Relaxed structures: Pnma PdSi(011) on P63/mmc Ti(10-10)

2 cells of PdSi(011) on 6 of Ti(10-10), with [100] along [1-210]; the film is strained by +4.7% and −1.1% in the plane and −1.9% along its normal. The learned potential PET-MAD placed the film on the substrate, for up to three pairs of terminations. DFT then relaxed up to 6 Å on each side of the interface, with the rest of the substrate held and the rest of the film rigid, and the same atoms of each slab alone.

The interface (32 Pd, 32 Si and 60 Ti atoms), relaxed in r2SCAN+rVV10:
124
Lattice="5.86 0 0 0 13.9125 0 0 0 35.84" pbc="T T F"
Ti 2.918 3.482 6.778
Ti 5.848 3.482 6.778
Ti 2.918 8.119 6.778
Ti 5.848 8.119 6.778
Ti 2.918 12.757 6.778
Ti 5.848 12.757 6.778
Ti 1.455 1.16 7.579
Ti 4.385 1.16 7.579
Ti 1.455 5.798 7.579
Ti 4.385 5.798 7.579
Ti 1.455 10.435 7.579
Ti 4.385 10.435 7.579
Ti 1.459 3.482 9.166
Ti 4.389 3.482 9.166
Ti 1.459 8.119 9.166
Ti 4.389 8.119 9.166
Ti 1.459 12.757 9.166
Ti 4.389 12.757 9.166
Ti 2.926 1.164 9.983
Ti 5.856 1.164 9.983
Ti 2.926 5.801 9.983
Ti 5.856 5.801 9.983
Ti 2.926 10.439 9.983
Ti 5.856 10.439 9.983
Ti 0 3.478 11.672
Ti 2.93 3.478 11.672
Ti 0 8.116 11.672
Ti 2.93 8.116 11.672
Ti 0 12.753 11.672
Ti 2.93 12.753 11.672
Ti 1.465 1.159 12.518
Ti 4.395 1.159 12.518
Ti 1.465 5.797 12.518
Ti 4.395 5.797 12.518
Ti 1.465 10.434 12.518
Ti 4.395 10.434 12.518
Ti 1.447 8.098 14.069
Ti 1.452 12.749 14.157
Ti 1.505 3.464 14.26
Ti 4.456 3.466 14.278
Ti 4.357 8.109 14.293
Ti 4.436 12.792 14.288
Ti 2.836 10.477 14.949
Ti 2.856 5.746 15.008
Ti 0.039 10.36 14.995
Ti 2.901 1.091 15.096
Ti 0.102 1.19 15.111
Ti 0.053 5.869 15.107
Ti 2.692 8.149 16.409
Ti 0.117 12.713 16.628
Ti 3.181 3.427 16.758
Ti 2.939 12.664 16.802
Ti 0.132 3.553 16.9
Ti 0.097 8.192 17.007
Ti 4.316 10.194 17.202
Ti 4.529 0.874 17.347
Ti 4.305 6.173 17.253
Ti 1.364 10.462 17.549
Ti 1.494 5.956 17.647
Ti 1.561 1.217 17.755
Si 3.609 8.266 18.833
Si 4.669 12.03 18.821
Si 4.424 4.466 18.981
Pd 2.018 3.726 19.131
Si 3.575 1.907 19.311
Pd 5.758 0.005 19.711
Pd 5.619 6.968 19.656
Pd 2.84 10.511 19.742
Pd 5.606 9.782 19.791
Pd 2.808 13.322 19.802
Pd 2.844 6.231 20.034
Pd 5.598 2.78 20.117
Si 1.631 8.359 20.466
Si 0.904 11.833 20.528
Si 1.689 1.429 20.694
Si 0.747 4.995 20.686
Si 3.739 2.753 21.738
Si 4.607 13.217 21.746
Si 4.615 6.268 21.786
Si 3.833 9.742 21.791
Pd 2.724 11.824 22.441
Pd 2.683 4.832 22.501
Pd 5.704 8.346 22.474
Pd 5.689 1.362 22.556
Pd 2.735 7.712 22.721
Pd 5.606 4.25 22.841
Pd 5.684 11.197 22.755
Pd 2.747 0.758 22.852
Si 1.685 9.773 23.532
Si 1.64 2.84 23.581
Si 0.869 6.317 23.567
Si 0.887 13.234 23.569
Si 4.627 0.846 24.639
Si 3.753 4.327 24.64
Si 4.627 7.803 24.639
Si 3.753 11.283 24.64
Pd 5.641 2.923 25.414
Pd 2.738 6.4 25.414
Pd 5.641 9.88 25.414
Pd 2.738 13.356 25.414
Pd 2.756 2.283 25.668
Pd 5.627 5.762 25.672
Pd 2.756 9.24 25.668
Pd 5.627 12.718 25.672
Si 0.841 0.896 26.409
Si 1.679 4.372 26.407
Si 0.841 7.852 26.409
Si 1.679 11.328 26.407
Si 4.584 2.303 27.633
Si 3.803 5.787 27.635
Si 4.584 9.259 27.633
Si 3.803 12.743 27.635
Pd 2.636 0.896 28.158
Pd 5.746 4.375 28.163
Pd 2.636 7.853 28.158
Pd 5.746 11.331 28.163
Pd 2.708 3.684 28.445
Pd 2.708 10.64 28.445
Pd 5.682 0.205 28.453
Pd 5.682 7.161 28.453
Si 0.806 2.314 29.141
Si 1.724 5.788 29.146
Si 0.806 9.27 29.141
Si 1.724 12.744 29.146

The strained slab of Pnma PdSi(011) alone (32 Pd and 32 Si atoms), relaxed in r2SCAN+rVV10:
64
Lattice="5.86 0 0 0 13.9125 0 0 0 24" pbc="T T F"
Si 3.762 1.343 6.894
Si 4.634 4.821 6.894
Si 3.762 8.3 6.894
Si 4.634 11.777 6.894
Pd 2.755 3.446 7.667
Pd 5.641 6.924 7.666
Pd 2.755 10.402 7.667
Pd 5.641 13.88 7.666
Pd 5.584 2.748 7.904
Pd 2.812 6.226 7.903
Pd 5.584 9.704 7.904
Pd 2.812 13.182 7.903
Si 1.674 1.347 8.413
Si 0.862 4.825 8.413
Si 1.674 8.303 8.413
Si 0.862 11.782 8.413
Si 3.809 2.729 9.686
Si 4.587 6.207 9.686
Si 3.809 9.685 9.686
Si 4.587 13.163 9.686
Pd 5.69 1.316 10.405
Pd 2.706 4.794 10.405
Pd 5.69 8.272 10.405
Pd 2.706 11.751 10.405
Pd 2.735 0.718 10.656
Pd 5.661 4.197 10.656
Pd 2.735 7.674 10.656
Pd 5.661 11.153 10.656
Si 1.662 2.771 11.444
Si 0.874 6.249 11.446
Si 1.662 9.728 11.444
Si 0.874 13.205 11.446
Si 4.634 0.82 12.534
Si 3.761 4.3 12.535
Si 4.634 7.776 12.534
Si 3.761 11.256 12.535
Pd 5.648 2.897 13.309
Pd 2.746 6.373 13.309
Pd 5.648 9.853 13.309
Pd 2.746 13.33 13.309
Pd 2.763 2.257 13.563
Pd 5.634 5.736 13.568
Pd 2.763 9.213 13.563
Pd 5.634 12.692 13.568
Si 0.848 0.87 14.304
Si 1.686 4.345 14.302
Si 0.848 7.826 14.304
Si 1.686 11.301 14.302
Si 4.592 2.276 15.528
Si 3.81 5.761 15.53
Si 4.592 9.233 15.528
Si 3.81 12.717 15.53
Pd 2.643 0.87 16.054
Pd 5.754 4.348 16.058
Pd 2.643 7.826 16.054
Pd 5.754 11.304 16.058
Pd 5.69 0.178 16.348
Pd 2.715 3.657 16.34
Pd 5.69 7.134 16.348
Pd 2.715 10.614 16.34
Si 0.814 2.287 17.037
Si 1.731 5.761 17.041
Si 0.814 9.243 17.037
Si 1.731 12.718 17.041
